Relaxed structures: Im-3 IrP3(100) on Fd-3m Ge(100)

1 cell of IrP3(100) on 4 of Ge(100), with [001] along [011]; the film is strained by −0.2% and −0.2% in the plane and +0.2% along its normal. The learned potential PET-MAD placed the film on the substrate, for up to three pairs of terminations. DFT then relaxed up to 6 Å on each side of the interface, with the rest of the substrate held and the rest of the film rigid, and the same atoms of each slab alone.

The interface (64 Ge, 8 H, 24 Ir and 72 P atoms), relaxed in r2SCAN+rVV10:
168
Lattice="8.0016 0 0 0 8.0016 0 0 0 60.48" pbc="T T F"
H 1.194 2.016 7.069
H 2.812 2.007 7.074
H 5.195 2.016 7.069
H 6.813 2.007 7.074
H 1.194 6.016 7.069
H 2.812 6.008 7.074
H 5.195 6.016 7.069
H 6.813 6.008 7.074
Ge 0.005 2.009 8.014
Ge 4.006 2.009 8.014
Ge 0.005 6.01 8.014
Ge 4.006 6.01 8.014
Ge 0.003 0.008 9.391
Ge 4.004 0.008 9.391
Ge 0.003 4.009 9.391
Ge 4.004 4.009 9.391
Ge 2.004 0.005 10.8
Ge 6.004 0.005 10.8
Ge 2.004 4.005 10.8
Ge 6.004 4.005 10.8
Ge 2.001 2.005 12.221
Ge 6.002 2.005 12.221
Ge 2.001 6.005 12.221
Ge 6.002 6.005 12.221
Ge 0 2 13.638
Ge 4.001 2 13.638
Ge 0 6.001 13.638
Ge 4.001 6.001 13.638
Ge 0 0 15.052
Ge 4.001 0 15.052
Ge 0 4.001 15.052
Ge 4.001 4.001 15.052
Ge 2 0 16.467
Ge 6.001 0 16.467
Ge 2 4.001 16.467
Ge 6.001 4.001 16.467
Ge 2 2 17.881
Ge 6.001 2 17.881
Ge 2 6.001 17.881
Ge 6.001 6.001 17.881
Ge 0 2 19.296
Ge 4.001 2 19.296
Ge 0 6.001 19.296
Ge 4.001 6.001 19.296
Ge 0 0 20.71
Ge 4.001 0 20.71
Ge 0 4.001 20.71
Ge 4.001 4.001 20.71
Ge 2 0 22.125
Ge 6.001 0 22.125
Ge 2 4.001 22.125
Ge 6.001 4.001 22.125
Ge 2 2 23.539
Ge 6.001 2 23.539
Ge 2 6.001 23.539
Ge 6.001 6.001 23.539
Ge 7.972 1.905 24.939
Ge 7.972 6.094 24.939
Ge 4.036 1.985 24.994
Ge 4.036 6.014 24.994
Ge 7.889 3.999 26.131
Ge 4.197 4 26.4
Ge 4.047 8 26.486
Ge 7.899 8 26.534
Ge 1.934 3.998 27.306
Ge 6.245 3.998 27.908
Ge 1.985 7.999 27.865
Ge 5.946 7.999 28.12
Ge 1.933 2.261 28.948
Ge 1.933 5.736 28.948
Ge 6.125 2.112 29.548
Ge 6.125 5.883 29.548
P 3.937 2.841 30.027
P 3.937 5.154 30.026
P 1.093 2.883 31.13
P 1.093 5.111 31.13
P 0.099 7.997 31.253
P 2.175 7.998 31.369
Ir 7.104 1.973 31.914
Ir 7.104 6.02 31.915
Ir 3.102 2.021 32.052
Ir 3.102 5.973 32.051
P 5.114 1.11 32.818
P 6.248 3.996 32.753
P 5.113 6.884 32.819
P 3.944 3.997 32.914
P 2.189 1.164 34.025
P 7.957 1.179 33.971
P 2.191 6.831 34.025
P 7.958 6.813 33.971
P 3.96 3.998 35.124
P 6.287 3.997 35.057
P 5.11 1.112 35.159
P 5.11 6.883 35.159
Ir 3.105 1.996 36.001
Ir 7.108 1.997 36.002
Ir 3.106 5.998 36.001
Ir 7.106 5.997 36.002
P 1.107 2.882 36.846
P 1.104 5.11 36.843
P 2.276 0.001 36.895
P 7.936 7.994 36.897
P 4.003 2.818 38.012
P 6.231 2.832 38.011
P 3.981 5.163 38.01
P 6.21 5.18 38.011
P 2.282 0.002 39.125
P 7.938 7.992 39.125
P 1.105 2.882 39.178
P 1.103 5.112 39.18
Ir 3.105 1.997 40.02
Ir 7.107 1.997 40.02
Ir 3.107 5.998 40.02
Ir 7.106 5.997 40.019
P 5.105 1.109 40.861
P 3.936 3.993 40.916
P 6.277 4.002 40.913
P 5.108 6.883 40.864
P 2.209 1.179 42.029
P 7.982 1.163 42.028
P 0.002 6.818 42.03
P 2.231 6.832 42.029
P 3.937 3.991 43.144
P 6.283 4.003 43.143
P 5.104 1.111 43.198
P 5.106 6.883 43.197
Ir 3.105 1.996 44.038
Ir 7.108 1.997 44.039
Ir 3.106 5.998 44.038
Ir 7.106 5.997 44.039
P 2.276 0.001 44.931
P 1.107 2.882 44.883
P 1.104 5.11 44.88
P 7.936 7.994 44.934
P 4.003 2.818 46.049
P 6.231 2.832 46.048
P 3.981 5.163 46.047
P 6.21 5.18 46.048
P 2.282 0.002 47.162
P 1.105 2.882 47.215
P 1.103 5.112 47.217
P 7.938 7.992 47.162
Ir 3.105 1.997 48.057
Ir 7.107 1.997 48.057
Ir 3.107 5.998 48.057
Ir 7.106 5.997 48.056
P 5.106 1.11 48.865
P 3.941 3.999 48.931
P 6.275 3.998 48.932
P 5.106 6.886 48.867
P 2.223 1.177 50.081
P 7.987 1.173 50.08
P 2.223 6.819 50.08
P 7.988 6.818 50.08
P 5.104 1.086 51.187
P 3.971 3.996 51.153
P 6.234 3.996 51.156
P 5.104 6.905 51.188
Ir 3.153 2.002 52.028
Ir 7.051 2.003 52.025
Ir 3.154 5.988 52.027
Ir 7.055 5.987 52.024
P 1.102 2.974 52.553
P 1.105 5.013 52.555
P 0.031 7.996 52.798
P 2.176 7.996 52.807
P 5.102 2.856 53.463
P 5.106 5.126 53.46

The strained slab of Im-3 IrP3(100) alone (24 Ir and 72 P atoms), relaxed in r2SCAN+rVV10:
96
Lattice="8.0016 0 0 0 8.0016 0 0 0 36" pbc="T T F"
P 5.099 2.917 6.553
P 5.099 5.068 6.553
P 0.026 7.993 7.158
P 2.169 7.993 7.157
P 1.098 2.984 7.408
P 1.098 5 7.408
Ir 3.159 1.999 7.969
Ir 7.038 1.999 7.969
Ir 3.159 5.985 7.969
Ir 7.038 5.985 7.969
P 5.099 1.085 8.836
P 5.099 6.899 8.836
P 3.966 3.992 8.874
P 6.231 3.992 8.875
P 2.22 1.166 9.935
P 7.976 1.165 9.935
P 2.221 6.819 9.935
P 7.976 6.818 9.935
P 3.934 3.992 11.106
P 6.264 3.992 11.106
P 5.099 1.104 11.156
P 5.098 6.881 11.157
Ir 3.097 1.991 11.973
Ir 7.1 1.992 11.974
Ir 3.098 5.993 11.973
Ir 7.098 5.992 11.974
P 1.099 2.877 12.818
P 1.097 5.105 12.815
P 2.268 7.997 12.867
P 7.928 7.989 12.869
P 3.995 2.812 13.984
P 6.223 2.826 13.983
P 3.973 5.158 13.982
P 6.202 5.175 13.983
P 2.274 7.998 15.097
P 7.93 7.987 15.097
P 1.098 2.877 15.15
P 1.095 5.107 15.152
Ir 3.098 1.991 15.992
Ir 7.099 1.992 15.992
Ir 3.099 5.993 15.992
Ir 7.098 5.992 15.991
P 5.097 1.104 16.834
P 5.1 6.878 16.836
P 3.928 3.988 16.888
P 6.269 3.997 16.885
P 2.202 1.174 18.001
P 7.974 1.158 18
P 2.223 6.827 18.001
P 7.996 6.813 18.002
P 3.929 3.986 19.116
P 6.275 3.997 19.115
P 5.096 1.106 19.17
P 5.098 6.878 19.169
Ir 3.097 1.991 20.01
Ir 7.1 1.992 20.011
Ir 3.098 5.993 20.01
Ir 7.098 5.992 20.011
P 1.099 2.877 20.855
P 1.097 5.105 20.852
P 2.268 7.997 20.904
P 7.928 7.989 20.906
P 3.995 2.812 22.021
P 6.223 2.826 22.02
P 3.973 5.158 22.019
P 6.202 5.175 22.02
P 2.274 7.998 23.134
P 7.93 7.987 23.134
P 1.098 2.877 23.187
P 1.095 5.107 23.189
Ir 3.098 1.991 24.029
Ir 7.099 1.992 24.029
Ir 3.099 5.993 24.029
Ir 7.098 5.992 24.028
P 5.098 1.104 24.837
P 5.098 6.881 24.839
P 3.933 3.994 24.903
P 6.267 3.992 24.904
P 2.215 1.172 26.053
P 7.979 1.167 26.052
P 2.215 6.814 26.052
P 7.98 6.813 26.052
P 3.963 3.991 27.125
P 6.226 3.991 27.128
P 5.096 1.081 27.159
P 5.096 6.9 27.16
Ir 3.145 1.997 28
Ir 7.044 1.998 27.997
Ir 3.146 5.983 27.999
Ir 7.047 5.982 27.996
P 1.094 2.969 28.525
P 1.097 5.008 28.527
P 0.023 7.991 28.77
P 2.168 7.991 28.779
P 5.094 2.851 29.435
P 5.099 5.121 29.431
